Relaxed point defects in LiSn2Cu3O6 (C2/m)

Each is one defect in a periodic cell, named by the atoms that it adds and removes. Nearby atoms may have rearranged, and its site needn't be the most stable one. Unless it was free, the lattice is the bulk crystal's, which may come from another functional.

One Sn vacancy (Cu24Li8O48Sn15, charge -4), loosely relaxed in r2SCAN:
95
Lattice="-10.9058 0 0.0276 -5.4529 9.4479 0.0138 3.6564 0 -11.5894" pbc="T T T"
Li -4.656 4.637 -11.564
O 0.077 0.028 -10.553
O -2.759 1.601 -10.541
O -0.038 3.076 -10.5
O -2.572 4.714 -10.51
O -10.94 6.413 -10.485
O -5.456 6.387 -10.483
O -8.151 7.805 -10.525
O -2.775 7.763 -10.505
O -10.784 9.422 -10.46
O -8.234 1.356 -10.406
O -5.227 3.174 -10.42
O -8.293 4.88 -10.421
Cu 0.043 0.019 -8.724
Cu -2.747 1.661 -8.712
Cu -5.299 3.069 -8.656
Cu 0.005 3.084 -8.687
Cu -2.735 4.698 -8.692
Cu -8.254 4.841 -8.655
Cu -10.856 6.386 -8.663
Cu -5.428 6.388 -8.67
Cu -8.155 7.761 -8.696
Cu -2.728 7.848 -8.68
Cu -8.226 1.49 -8.64
Cu -10.884 9.439 -8.644
O -0.07 0.002 -6.866
O -2.688 1.642 -6.852
O -5.507 0.006 -6.807
O -8.132 1.627 -6.792
O -5.414 3.095 -6.805
O 0.04 3.107 -6.843
O -8.229 4.728 -6.805
O -2.8 4.734 -6.841
O -10.862 6.372 -6.813
O -5.411 6.356 -6.823
O -8.138 7.812 -6.835
O -2.679 7.829 -6.826
Li -9.076 0.019 -5.768
Li -3.624 0.007 -5.783
Sn -6.348 1.581 -5.759
Sn -0.898 1.581 -5.809
Sn -9.077 3.152 -5.77
Sn -3.626 3.153 -5.784
Li -11.798 4.722 -5.751
Li -6.356 4.722 -5.789
Sn -9.077 6.302 -5.77
Sn -3.626 6.307 -5.784
Sn -6.352 7.88 -5.791
Sn -11.798 7.881 -5.749
O -1.74 0.005 -4.762
O -1.836 3.095 -4.764
O -7.176 0.002 -4.699
O -10.022 1.628 -4.745
O -4.559 1.641 -4.714
O -7.288 3.106 -4.724
O -9.924 4.728 -4.735
O -4.448 4.734 -4.725
O -12.743 6.357 -4.719
O -7.291 6.373 -4.727
O -10.014 7.812 -4.702
O -4.567 7.83 -4.74
Cu -9.93 1.497 -2.897
Cu -4.498 1.66 -2.853
Cu -7.253 3.087 -2.88
Cu -1.951 3.066 -2.913
Cu -4.51 4.696 -2.874
Cu -9.899 4.842 -2.885
Cu -12.725 6.389 -2.873
Cu -7.297 6.387 -2.876
Cu -4.521 7.849 -2.886
Cu -7.27 9.44 -2.897
Cu -7.289 0.019 -2.842
Cu -9.998 7.758 -2.84
O -9.919 1.359 -1.132
O -7.21 3.079 -1.066
O -2.021 3.17 -1.149
O -4.673 4.713 -1.055
O -9.865 4.879 -1.118
O -12.699 6.387 -1.06
O -7.212 6.411 -1.054
O -4.472 7.764 -1.062
O -7.369 9.422 -1.081
O -7.324 0.03 -1.013
O -4.489 1.601 -1.025
O -10.001 7.802 -1.011
Li -10.902 0.15 0.026
Sn -8.337 1.658 0.019
Sn -2.567 1.656 0.004
Sn -5.452 3.095 0.012
Li -13.496 4.637 0.02
Sn -10.909 6.112 0.027
Sn -5.451 6.299 0.012
Sn -13.587 7.894 0.035
Sn -8.219 7.896 0.015
Li -10.905 9.445 0.025

One Sn vacancy (Cu24Li8O48Sn15, charge -3, atomic moments summing to 1 μB), relaxed in r2SCAN:
95
Lattice="-10.9058 0 0.0276 -5.4529 9.4479 0.0138 3.6564 0 -11.5894" pbc="T T T"
Li -4.654 4.638 -11.562
O 0.081 0.027 -10.552
O -2.76 1.603 -10.54
O -0.037 3.076 -10.5
O -2.574 4.714 -10.51
O -10.939 6.413 -10.484
O -5.458 6.386 -10.485
O -8.152 7.8 -10.523
O -2.774 7.763 -10.505
O -10.784 9.424 -10.46
O -8.234 1.363 -10.407
O -5.235 3.171 -10.422
O -8.285 4.874 -10.423
Cu 0.05 0.02 -8.725
Cu -2.751 1.667 -8.713
Cu -5.287 3.065 -8.661
Cu 0.002 3.084 -8.688
Cu -2.732 4.7 -8.692
Cu -8.262 4.854 -8.661
Cu -10.862 6.388 -8.663
Cu -5.425 6.389 -8.672
Cu -8.154 7.752 -8.698
Cu -2.726 7.841 -8.681
Cu -8.231 1.485 -8.645
Cu -10.883 9.438 -8.645
O -0.071 0.004 -6.87
O -2.687 1.644 -6.855
O -5.509 0.005 -6.81
O -8.131 1.63 -6.799
O -5.413 3.093 -6.811
O 0.042 3.106 -6.845
O -8.237 4.729 -6.812
O -2.802 4.734 -6.843
O -10.861 6.374 -6.815
O -5.411 6.358 -6.828
O -8.136 7.809 -6.839
O -2.679 7.828 -6.828
Li -9.076 0.017 -5.768
Li -3.623 0.007 -5.783
Sn -6.347 1.581 -5.759
Sn -0.898 1.582 -5.809
Sn -9.078 3.151 -5.769
Sn -3.626 3.154 -5.784
Li -6.356 4.723 -5.791
Sn -9.078 6.304 -5.769
Sn -3.627 6.307 -5.783
Sn -6.349 7.88 -5.791
Li -11.799 4.723 -5.749
Sn -11.8 7.881 -5.749
O -1.737 0.004 -4.759
O -1.838 3.092 -4.758
O -7.175 0.004 -4.696
O -10.023 1.631 -4.738
O -4.559 1.643 -4.711
O -7.291 3.105 -4.723
O -9.918 4.729 -4.726
O -4.448 4.734 -4.723
O -12.744 6.359 -4.715
O -7.293 6.374 -4.726
O -10.015 7.809 -4.697
O -4.568 7.829 -4.736
Cu -9.924 1.49 -2.892
Cu -4.494 1.667 -2.853
Cu -7.25 3.085 -2.88
Cu -1.963 3.063 -2.909
Cu -4.515 4.699 -2.874
Cu -9.894 4.855 -2.877
Cu -12.728 6.391 -2.87
Cu -7.291 6.387 -2.877
Cu -4.523 7.842 -2.884
Cu -7.268 9.439 -2.896
Cu -7.295 0.021 -2.841
Cu -9.998 7.75 -2.839
O -9.919 1.365 -1.13
O -7.211 3.079 -1.068
O -2.014 3.167 -1.147
O -4.673 4.713 -1.055
O -9.872 4.873 -1.115
O -12.696 6.386 -1.058
O -7.213 6.411 -1.055
O -4.473 7.763 -1.06
O -7.368 9.423 -1.081
O -7.327 0.029 -1.014
O -4.487 1.603 -1.026
O -9.999 7.798 -1.013
Li -10.903 0.148 0.026
Sn -8.331 1.658 0.019
Sn -2.572 1.655 0.003
Sn -5.453 3.098 0.012
Li -13.499 4.638 0.018
Sn -10.908 6.119 0.025
Sn -5.451 6.297 0.012
Sn -13.59 7.893 0.034
Sn -8.215 7.895 0.016
Li -10.905 9.445 0.025

One interstitial O atom (Cu24Li8O49Sn16, charge -2), loosely relaxed in r2SCAN:
97
Lattice="-10.9058 0 0.0276 -5.4529 9.4479 0.0138 3.6564 0 -11.5894" pbc="T T T"
Sn 0.927 1.572 -11.557
Sn -1.802 3.148 -11.568
Sn -4.53 1.565 -11.541
Li -9.972 4.74 -11.452
Sn -9.98 7.86 -11.509
Li -1.809 9.444 -11.537
O -8.044 4.696 -10.563
O -2.644 4.738 -10.561
O -8.132 7.88 -10.592
O -2.73 1.621 -10.531
O -8.185 1.656 -10.512
O -5.48 3.096 -10.541
O -0.014 3.101 -10.523
O -10.986 6.349 -10.538
O -5.464 6.351 -10.549
O -2.763 7.783 -10.545
O -10.819 9.443 -10.473
O -5.382 9.433 -10.536
Cu -2.644 1.46 -8.687
Cu -8.114 1.782 -8.658
Cu -5.596 3.11 -8.689
Cu 0.035 3.112 -8.678
Cu -8.032 4.606 -8.672
Cu -2.6 4.848 -8.704
Cu -11.08 6.291 -8.652
Cu -5.455 6.397 -8.698
Cu -2.641 7.684 -8.687
Cu -8.06 8.012 -8.692
Cu -5.622 9.407 -8.684
Cu -10.882 9.433 -8.634
O -9.087 6.296 -8.307
O -5.403 3.04 -6.85
O -2.828 4.735 -6.867
O -5.418 6.4 -6.857
O -0.03 0.03 -6.839
O -8.127 1.595 -6.81
O -2.65 1.648 -6.848
O 0.083 3.093 -6.843
O -8.019 4.521 -6.784
O -11.146 6.266 -6.765
O -2.712 7.831 -6.833
O -8.053 8.104 -6.803
O -10.981 9.416 -6.803
Sn -9.071 6.302 -6.232
Li 1.832 -0.001 -5.903
Sn -6.34 1.543 -5.778
Sn -0.874 1.599 -5.8
Sn -3.621 3.147 -5.83
Sn -3.651 6.306 -5.808
Sn -9.033 3.145 -5.731
Li -11.778 4.738 -5.709
Li -6.367 4.732 -5.745
Sn -11.825 7.838 -5.72
Sn -6.359 7.908 -5.749
Li -9.064 9.423 -5.727
O -4.477 4.709 -4.756
O -9.852 4.786 -4.813
O -7.364 6.376 -4.828
O -9.98 7.736 -4.823
O -1.663 0.068 -4.667
O -10.007 1.645 -4.696
O -4.542 1.636 -4.729
O -1.845 3.113 -4.748
O -4.577 7.812 -4.716
O -12.628 9.429 -4.682
O -7.258 3 -4.649
O -12.842 6.372 -4.638
Cu -9.91 4.838 -2.969
Cu -7.39 6.369 -2.982
Cu -9.899 7.66 -2.983
Cu -1.743 0.066 -2.851
Cu -9.971 1.587 -2.868
Cu -4.508 1.692 -2.891
Cu -1.872 3.062 -2.912
Cu -4.536 4.676 -2.92
Cu -4.511 7.863 -2.887
Cu -12.791 9.447 -2.858
Cu -7.246 3.013 -2.835
Cu -12.82 6.364 -2.821
O -1.804 3.061 -1.077
O -10.079 4.735 -1.119
O -4.648 4.701 -1.087
O -7.246 6.381 -1.123
O -9.937 7.77 -1.126
O -4.504 7.845 -1.053
O -1.879 0.011 -1.027
O -9.961 1.611 -1.033
O -4.506 1.646 -1.049
O -7.252 3.082 -1.01
O -12.724 6.34 -0.996
O -12.843 9.446 -1.024
Sn -5.471 6.304 -0.056
Sn -10.903 3.152 -0.036
Li -8.186 4.712 0.005
Sn -10.908 6.299 -0.004
Sn -8.191 7.868 -0.011
Li -10.919 9.434 -0.032

One interstitial Sn atom (Cu24Li8O48Sn17, charge +2), loosely relaxed in r2SCAN:
97
Lattice="-10.9058 0 0.0276 -5.4529 9.4479 0.0138 3.6564 0 -11.5894" pbc="T T T"
Sn -4.513 1.575 -11.565
Sn -4.512 7.877 -11.564
O -5.341 0 -10.502
O -2.734 1.637 -10.508
O -8.215 1.684 -10.496
O -0.05 3.011 -10.488
O -5.453 3.089 -10.513
O -2.57 4.724 -10.513
O -10.952 6.432 -10.461
O -5.454 6.36 -10.514
O -8.216 7.766 -10.494
O -2.732 7.81 -10.508
O -5.344 9.446 -10.5
O -7.947 4.724 -10.411
Sn -9.881 4.718 -9.23
Cu -5.444 0.019 -8.667
Cu -2.706 1.616 -8.672
Cu -8.177 1.675 -8.662
Cu -5.417 3.096 -8.68
Cu -2.695 4.726 -8.68
Cu -5.419 6.354 -8.681
Cu -8.177 7.783 -8.661
Cu -2.704 7.827 -8.672
Cu -5.451 9.427 -8.666
Cu -0.263 2.563 -8.626
Cu -11.162 6.879 -8.601
Cu -7.38 4.721 -8.488
O -5.415 3.091 -6.856
O -5.416 6.36 -6.856
O -5.545 0.017 -6.837
O -2.69 1.622 -6.842
O -8.147 1.661 -6.835
O 0.012 3.011 -6.835
O -8.263 4.726 -6.8
O -2.798 4.725 -6.85
O -10.893 6.437 -6.808
O -8.148 7.792 -6.834
O -2.69 7.826 -6.842
O -5.545 9.432 -6.836
Li -3.645 0.002 -5.759
Sn -6.365 1.593 -5.78
Sn -3.633 3.145 -5.797
Sn -3.633 6.304 -5.797
Sn -6.366 7.857 -5.779
Li -3.645 9.447 -5.76
Sn -0.919 1.538 -5.74
Sn -9.105 3.142 -5.747
Li -0.94 4.726 -5.717
Sn -9.105 6.309 -5.747
Sn -11.825 7.911 -5.713
Li -6.363 4.725 -5.617
O -4.481 4.724 -4.755
O -7.211 0.034 -4.708
O -10.023 1.613 -4.692
O -4.583 1.649 -4.734
O -7.309 3.094 -4.711
O -1.857 3.082 -4.733
O -9.964 4.725 -4.726
O -12.763 6.367 -4.707
O -7.309 6.356 -4.711
O -10.024 7.837 -4.691
O -4.583 7.8 -4.734
O -7.21 9.416 -4.707
Cu -7.274 0.04 -2.874
Cu -9.977 1.617 -2.86
Cu -4.549 1.658 -2.899
Cu -1.779 3.014 -2.911
Cu -7.274 3.07 -2.878
Cu -10.04 4.724 -2.887
Cu -4.662 4.723 -2.935
Cu -12.683 6.433 -2.885
Cu -7.274 6.379 -2.877
Cu -9.978 7.832 -2.859
Cu -4.55 7.792 -2.899
Cu -7.273 9.411 -2.874
O -4.5 1.648 -1.057
O -1.771 3.079 -1.068
O -4.653 4.723 -1.086
O -4.499 7.801 -1.057
O -7.324 0.013 -1.035
O -9.956 1.614 -1.021
O -7.253 3.095 -1.039
O -10.098 4.725 -1.044
Li -2.744 4.724 -0.979
O -12.676 6.368 -1.042
O -7.252 6.355 -1.038
O -9.956 7.834 -1.02
O -7.322 9.436 -1.035
Li -5.443 0.007 -0.016
Sn -2.718 1.545 -0.024
Sn -10.879 3.134 0.007
Sn -5.477 3.138 -0.015
Li -8.18 4.725 -0.019
Sn -10.883 6.315 0.007
Sn -5.473 6.309 -0.015
Sn -13.623 7.898 0.003
Li -5.443 9.441 -0.016

O in place of one Li atom (Cu24Li7O49Sn16, charge -1), loosely relaxed in r2SCAN:
96
Lattice="-10.9058 0 0.0276 -5.4529 9.4479 0.0138 3.6564 0 -11.5894" pbc="T T T"
Sn -7.201 6.339 -11.551
Sn -4.465 7.901 -11.566
Sn -4.504 1.458 -11.476
Sn -7.338 3.236 -11.488
Sn -1.788 6.293 -11.546
Sn -9.95 7.813 -11.534
O 0.115 0.009 -10.529
O -2.712 1.637 -10.487
O -8.295 1.785 -10.461
O -5.523 3.007 -10.526
O -0.062 3.087 -10.533
O -2.664 4.701 -10.522
O -8.089 4.812 -10.454
O -10.909 6.3 -10.457
O -5.421 6.367 -10.507
O -2.764 7.714 -10.454
O -8.148 7.774 -10.468
O -10.5 9.316 -10.296
Cu -2.726 1.648 -8.666
Cu -8.182 1.697 -8.657
Cu -5.478 3.022 -8.677
Cu -0.031 3.105 -8.707
Cu -2.746 4.702 -8.685
Cu -5.417 6.372 -8.674
Cu -5.459 9.42 -8.699
Cu -8.173 4.795 -8.631
Cu -10.883 6.335 -8.622
Cu -2.724 7.743 -8.639
Cu -8.18 7.757 -8.637
Cu -10.733 9.325 -8.522
O 0.01 3.112 -6.872
O -5.569 9.41 -6.875
O -8.111 1.619 -6.834
O -2.735 1.618 -6.837
O -5.43 3.058 -6.829
O -8.241 4.731 -6.801
O -2.819 4.708 -6.84
O -10.88 6.344 -6.776
O -5.429 6.339 -6.832
O -8.171 7.787 -6.795
O -2.69 7.807 -6.803
O -10.968 9.415 -6.72
Sn -0.936 1.559 -5.858
Sn -9.085 3.14 -5.821
Sn -3.65 3.138 -5.772
Li -6.366 4.71 -5.762
Li -0.917 4.703 -5.789
Sn -3.645 6.284 -5.781
Sn -6.372 7.855 -5.778
Li -3.64 9.418 -5.819
Sn -6.364 1.556 -5.735
Sn -9.098 6.28 -5.723
Sn -11.826 7.847 -5.701
Li -9.1 9.426 -5.723
O -10.011 1.547 -4.898
O -4.577 1.634 -4.701
O -7.331 3.064 -4.702
O -1.852 3.061 -4.74
O -9.918 4.68 -4.697
O -4.481 4.712 -4.723
O -12.775 6.319 -4.683
O -7.298 6.344 -4.705
O -10.036 7.781 -4.664
O -4.589 7.798 -4.735
O -12.651 9.432 -4.65
O -7.198 9.445 -4.747
Cu -10.168 1.898 -3.155
Cu -1.89 0.016 -2.931
Cu -4.563 1.627 -2.868
Cu -7.337 3.013 -2.854
Cu -1.831 3.125 -2.884
Cu -4.552 4.733 -2.88
Cu -7.236 6.379 -2.87
Cu -4.505 7.673 -2.902
Cu -10.015 4.692 -2.844
Cu -12.736 6.311 -2.84
Cu -9.978 7.821 -2.834
Cu -12.633 9.409 -2.805
O -10.194 2.158 -1.415
O -2.029 0.032 -1.123
O -4.387 7.6 -1.094
O -4.55 1.629 -1.04
O -7.304 3 -1.012
O -1.874 3.179 -1.036
O -4.67 4.695 -1.049
O -10.076 4.766 -0.999
O -12.642 6.325 -1.008
O -7.214 6.372 -1.043
O -9.927 7.837 -1.01
O -12.685 9.372 -0.972
O -9.879 0.85 -0.77
Sn -2.742 1.592 -0.018
Sn -5.492 3.137 0.001
Li -8.198 4.698 0.017
Li -2.766 4.727 -0.004
Li -10.878 9.425 0.024

O in place of one Li atom (Cu24Li7O49Sn16, charge -3), loosely relaxed in r2SCAN:
96
Lattice="-10.9058 0 0.0276 -5.4529 9.4479 0.0138 3.6564 0 -11.5894" pbc="T T T"
O -5.921 0.036 -11.479
Li -1.772 0.005 -11.509
Sn -4.528 1.481 -11.492
Sn -10.004 8.018 -11.469
O 0.055 3.108 -10.556
O 0.166 0.009 -10.533
O -8.199 1.79 -10.474
O -2.605 1.752 -10.541
O -5.439 3.082 -10.478
O -8.03 4.722 -10.532
O -2.553 4.745 -10.539
O -10.901 6.416 -10.451
O -5.419 6.355 -10.541
O -8.077 7.725 -10.52
O -2.768 7.675 -10.479
O -4.14 0.034 -9.787
Cu -2.748 1.588 -8.717
Cu -8.17 1.762 -8.659
Cu -5.529 3.042 -8.652
Cu -0.032 3.071 -8.73
Cu -8.175 4.71 -8.702
Cu -2.699 4.724 -8.713
Cu -5.494 6.362 -8.715
Cu -2.733 7.69 -8.664
Cu -8.209 7.845 -8.694
Cu -5.514 9.444 -8.713
Cu -10.986 6.423 -8.627
Cu -10.665 9.444 -8.39
O -0.07 3.092 -6.883
O -8.353 4.717 -6.856
O -2.889 4.704 -6.868
O -5.527 6.319 -6.868
O -5.641 9.428 -6.882
O -8.215 1.632 -6.818
O -2.805 1.606 -6.849
O -5.536 3.062 -6.802
O -10.996 6.36 -6.779
O -8.263 7.811 -6.831
O -2.768 7.795 -6.823
O -11.145 9.43 -6.652
Sn -1.012 1.557 -5.847
Sn -9.188 3.142 -5.81
Sn -3.73 3.129 -5.811
Li -6.458 4.713 -5.79
Li -1.005 4.702 -5.802
Sn -9.186 6.289 -5.792
Sn -3.737 6.273 -5.825
Sn -6.469 7.854 -5.83
Li -3.741 9.429 -5.791
Sn -6.479 1.575 -5.688
Sn -11.937 7.847 -5.663
Li -9.203 9.429 -5.714
O -10.127 1.587 -4.81
O -1.934 3.073 -4.774
O -4.556 4.708 -4.754
O -7.392 6.339 -4.753
O -4.679 7.82 -4.824
O -7.284 9.432 -4.761
O -4.653 1.635 -4.711
O -7.426 3.11 -4.699
O -10.014 4.707 -4.744
O -12.887 6.315 -4.676
O -10.109 7.783 -4.692
O -12.788 9.439 -4.621
Cu -10.03 1.816 -3.001
Cu -4.584 7.611 -3.014
Cu -4.516 1.622 -2.88
Cu -1.833 3.078 -2.93
Cu -9.995 4.731 -2.894
Cu -4.534 4.726 -2.901
Cu -7.296 6.338 -2.906
Cu -9.975 7.825 -2.862
Cu -7.36 9.443 -2.922
Cu -7.176 0.003 -2.798
Cu -7.355 3.114 -2.843
Cu -12.845 6.353 -2.818
O -9.702 2.161 -1.295
O -4.288 7.356 -1.29
O -1.961 0.001 -1.122
O -4.417 1.648 -1.066
O -1.73 3.095 -1.106
O -4.557 4.675 -1.067
O -10.035 4.811 -1.065
O -7.196 6.352 -1.077
O -7.089 0.015 -0.99
O -7.192 3.08 -1.024
O -12.676 6.41 -1
O -9.889 7.829 -1.046
Sn -2.646 1.582 -0.012
Sn -10.842 3.17 -0.015
Sn -5.401 3.158 -0.035
Li -8.132 4.697 -0.001
Li -13.587 4.795 0.018
Sn -10.879 6.314 -0.019
Sn -5.392 6.31 -0.019
Sn -8.113 7.877 0.002

O in place of one Cu atom (Cu23Li8O49Sn16, charge -1), loosely relaxed in r2SCAN:
96
Lattice="-10.9058 0 0.0276 -5.4529 9.4479 0.0138 3.6564 0 -11.5894" pbc="T T T"
Sn -4.536 7.867 -11.554
Li -7.259 0.024 -11.54
Sn 0.927 1.577 -11.548
Sn -7.264 3.195 -11.538
Sn -7.258 6.273 -11.543
Sn -9.971 7.89 -11.537
Li -7.258 9.44 -11.55
Li -9.922 4.727 -11.4
O -5.36 0.019 -10.509
O -8.189 1.635 -10.491
O -2.758 1.656 -10.526
O -5.446 3.103 -10.524
O -0.043 3.081 -10.507
O -8.078 4.739 -10.547
O -2.632 4.722 -10.532
O -10.928 6.374 -10.492
O -5.452 6.356 -10.507
O -8.19 7.832 -10.492
O -2.742 7.808 -10.513
O -5.366 9.445 -10.491
Cu -5.434 0.007 -8.665
Cu -0.013 0.006 -8.663
Cu -8.157 1.503 -8.652
Cu -2.731 1.63 -8.676
Cu -5.389 3.024 -8.689
Cu -0.12 3.021 -8.669
Cu -2.717 4.707 -8.689
Cu -10.943 6.415 -8.659
Cu -5.379 6.426 -8.675
Cu -2.696 7.804 -8.672
Cu -8.143 7.96 -8.651
O -8.744 4.107 -7.568
O -7.856 5.185 -7.042
O -5.427 3.058 -6.852
O -0.072 0.01 -6.818
O -8.165 1.444 -6.804
O -2.74 1.606 -6.823
O -0.116 3.021 -6.83
O -2.809 4.708 -6.844
O -10.853 6.362 -6.828
O -5.362 6.409 -6.839
O -2.66 7.792 -6.829
O -8.129 7.95 -6.802
O -10.961 9.43 -6.805
Sn -9.142 3.05 -5.882
Sn -6.378 1.553 -5.786
Sn -3.659 3.139 -5.788
Li -6.338 4.725 -5.809
Li -0.889 4.702 -5.845
Sn -9.04 6.342 -5.829
Sn -3.612 6.294 -5.775
Sn -6.337 7.881 -5.767
Li -9.094 9.445 -5.785
Li -3.627 9.41 -5.774
Sn -0.969 1.544 -5.744
Sn -11.791 7.856 -5.748
O -7.353 3.107 -4.815
O -9.813 4.704 -4.827
O -10.064 1.635 -4.697
O -4.611 1.646 -4.709
O -1.904 3.069 -4.699
O -4.478 4.725 -4.733
O -12.735 6.333 -4.699
O -7.278 6.39 -4.712
O -10.013 7.78 -4.697
O -4.548 7.81 -4.708
O -12.613 9.421 -4.675
O -7.192 9.426 -4.665
Cu -7.33 3.121 -2.951
Cu -9.87 4.708 -2.951
Cu -4.548 1.645 -2.874
Cu -10.007 1.7 -2.863
Cu -1.887 3.046 -2.868
Cu -4.549 4.726 -2.891
Cu -12.731 6.399 -2.863
Cu -7.272 6.381 -2.878
Cu -9.983 7.759 -2.858
Cu -4.523 7.799 -2.872
Cu -12.702 9.429 -2.848
Cu -7.279 9.436 -2.836
O -7.23 3.079 -1.096
O -10.043 4.73 -1.104
O -4.629 4.73 -1.055
O -7.356 0.016 -1.034
O -4.509 1.626 -1.038
O -9.985 1.668 -1.027
O -1.805 3.06 -1.042
O -12.694 6.414 -1.035
O -7.235 6.369 -1.041
O -9.972 7.799 -1.019
O -4.51 7.824 -1.036
O -7.358 9.442 -1.007
Sn -8.194 1.593 0.002
Sn -5.458 3.149 -0.007
Li -8.193 4.733 -0.018
Sn -5.453 6.305 0.01

O in place of one Cu atom (Cu23Li8O49Sn16, charge -3), loosely relaxed in r2SCAN:
96
Lattice="-10.9058 0 0.0276 -5.4529 9.4479 0.0138 3.6564 0 -11.5894" pbc="T T T"
Sn -1.801 6.296 -11.562
Sn 0.938 1.59 -11.49
Sn -7.248 3.167 -11.549
Sn -7.25 6.262 -11.546
Sn -9.966 7.874 -11.501
Sn -4.532 7.882 -11.536
Li -7.257 9.445 -11.518
Li -9.9 4.681 -11.065
O -8.101 1.536 -10.586
O -5.375 0.013 -10.518
O 0.083 0 -10.484
O -2.764 1.666 -10.534
O -5.441 3.085 -10.524
O -0.108 3.097 -10.54
O -8.027 4.725 -10.532
O -2.645 4.715 -10.548
O -10.926 6.349 -10.468
O -5.449 6.364 -10.497
O -8.181 7.804 -10.463
O -2.728 7.823 -10.519
Cu -5.636 0.065 -8.655
Cu -8.017 1.408 -8.685
Cu -2.654 1.755 -8.675
Cu -5.398 2.978 -8.681
Cu -2.588 4.626 -8.688
Cu -5.422 6.48 -8.666
Cu -2.618 8.007 -8.667
Cu -0.017 0.008 -8.645
Cu -0.258 3.181 -8.647
Cu -10.97 6.388 -8.626
Cu -8.11 7.888 -8.624
O -9.252 2.884 -8.337
O -2.838 4.758 -6.853
O -0.085 0.059 -6.812
O -7.982 1.343 -6.797
O -2.706 1.643 -6.817
O -5.396 3.064 -6.844
O -0.299 3.273 -6.757
O -8.105 4.901 -6.827
O -10.853 6.389 -6.802
O -5.395 6.453 -6.836
O -2.644 7.833 -6.815
O -8.128 7.89 -6.785
O -10.898 9.439 -6.774
Sn -9.072 3.169 -6.335
Li -3.611 0.017 -5.852
Li -6.41 4.725 -5.851
Sn -3.635 3.176 -5.797
Sn -9.033 6.277 -5.756
Sn -3.618 6.338 -5.8
Li -9.052 0.068 -5.729
Sn -6.336 1.565 -5.713
Sn -0.907 1.659 -5.738
Sn -11.761 7.881 -5.742
Sn -6.348 7.938 -5.749
Li -11.762 4.749 -5.622
O -9.957 1.74 -4.844
O -7.356 3.098 -4.828
O -9.885 4.686 -4.777
O -1.713 0.064 -4.684
O -4.55 1.666 -4.691
O -4.474 4.767 -4.749
O -12.752 6.369 -4.688
O -7.252 6.458 -4.658
O -9.987 7.786 -4.672
O -4.545 7.847 -4.704
O -1.941 3.104 -4.634
O -12.549 9.402 -4.604
Cu -9.877 1.827 -2.994
Cu -7.394 3.119 -2.984
Cu -1.889 0.035 -2.862
Cu -4.468 1.599 -2.862
Cu -9.892 4.653 -2.941
Cu -4.568 4.786 -2.92
Cu -12.75 6.426 -2.853
Cu -4.501 7.782 -2.867
Cu -1.938 3.07 -2.818
Cu -7.249 6.416 -2.841
Cu -9.977 7.802 -2.838
Cu -12.634 9.38 -2.794
O -9.93 1.706 -1.129
O -7.246 3.069 -1.119
O -10.028 4.722 -1.089
O -4.692 4.75 -1.097
O -1.943 0.001 -1.031
O -4.493 1.599 -1.028
O -1.809 3.07 -1.002
O -12.68 6.43 -1.024
O -7.251 6.369 -1.01
O -9.972 7.806 -0.996
O -4.496 7.806 -1.026
O -12.773 9.442 -0.973
Sn -5.475 3.148 -0.052
Li -0.007 0.009 -0.02
Sn -8.195 1.584 -0.004
Li -8.188 4.729 -0.013

O in place of one Cu atom (Cu23Li8O49Sn16, charge -2, atomic moments summing to 1 μB), loosely relaxed in r2SCAN:
96
Lattice="-10.9058 0 0.0276 -5.4529 9.4479 0.0138 3.6564 0 -11.5894" pbc="T T T"
Sn -7.249 3.187 -11.556
Sn -1.797 6.316 -11.573
Sn -4.537 7.894 -11.551
Li -1.804 0.005 -11.546
Sn 0.936 1.606 -11.479
Sn -7.253 6.276 -11.542
Sn -9.968 7.891 -11.509
Li -9.913 4.711 -11.215
O -8.103 1.57 -10.558
O -5.369 0.029 -10.503
O 0.089 0.01 -10.481
O -2.767 1.681 -10.526
O -5.446 3.092 -10.516
O -0.102 3.125 -10.513
O -8.045 4.735 -10.535
O -2.636 4.733 -10.537
O -10.93 6.37 -10.474
O -5.448 6.379 -10.501
O -8.185 7.825 -10.471
O -2.735 7.83 -10.514
Cu -7.986 1.457 -8.672
Cu -2.712 1.711 -8.674
Cu -5.384 2.983 -8.676
Cu -2.641 4.69 -8.687
Cu -5.403 6.49 -8.669
Cu -2.668 7.856 -8.671
Cu -5.491 0.05 -8.644
Cu -0.257 3.217 -8.625
Cu -10.964 6.404 -8.635
Cu -8.119 7.897 -8.631
Cu -5.487 9.431 -8.633
O -9.365 2.712 -8.299
O -8.132 4.834 -6.853
O -2.841 4.754 -6.854
O -0.088 0.053 -6.815
O -7.958 1.38 -6.804
O -2.703 1.645 -6.824
O -5.385 3.053 -6.839
O -0.294 3.289 -6.756
O -10.848 6.378 -6.813
O -5.39 6.447 -6.838
O -2.639 7.817 -6.831
O -8.125 7.864 -6.792
O -10.894 9.437 -6.776
Sn -9.081 3.145 -6.261
Sn -3.632 3.175 -5.785
Li -6.422 4.71 -5.844
Sn -9.029 6.25 -5.774
Sn -3.622 6.333 -5.789
Li -9.052 9.445 -5.815
Li -9.044 0.052 -5.743
Sn -6.314 1.563 -5.692
Sn -0.912 1.646 -5.743
Sn -11.756 7.867 -5.746
Sn -6.348 7.926 -5.749
Li -11.771 4.749 -5.595
O -9.964 1.732 -4.85
O -7.348 3.081 -4.809
O -9.879 4.673 -4.772
O -1.714 0.053 -4.687
O -4.532 1.657 -4.679
O -4.474 4.761 -4.742
O -12.751 6.365 -4.69
O -7.252 6.43 -4.678
O -9.981 7.764 -4.684
O -4.542 7.849 -4.708
O -1.926 3.095 -4.641
O -12.552 9.394 -4.624
Cu -9.883 1.832 -2.992
Cu -7.375 3.105 -2.969
Cu -1.885 0.048 -2.86
Cu -9.895 4.655 -2.935
Cu -4.56 4.784 -2.909
Cu -12.755 6.432 -2.853
Cu -7.249 6.422 -2.856
Cu -4.496 7.793 -2.871
Cu -4.459 1.623 -2.847
Cu -1.925 3.052 -2.821
Cu -9.966 7.784 -2.85
Cu -12.664 9.393 -2.809
O -9.938 1.715 -1.123
O -7.241 3.086 -1.108
O -10.027 4.737 -1.084
O -4.669 4.758 -1.08
O -7.336 0.011 -0.998
O -1.937 0.022 -1.023
O -4.49 1.621 -1.011
O -1.816 3.08 -0.999
O -12.688 6.433 -1.023
O -7.241 6.388 -1.022
O -9.976 7.814 -1.007
O -4.498 7.829 -1.028
Li -0.007 0.026 -0.036
Sn -8.198 1.599 -0.009
Sn -5.472 3.162 -0.044
Li -8.191 4.747 -0.013
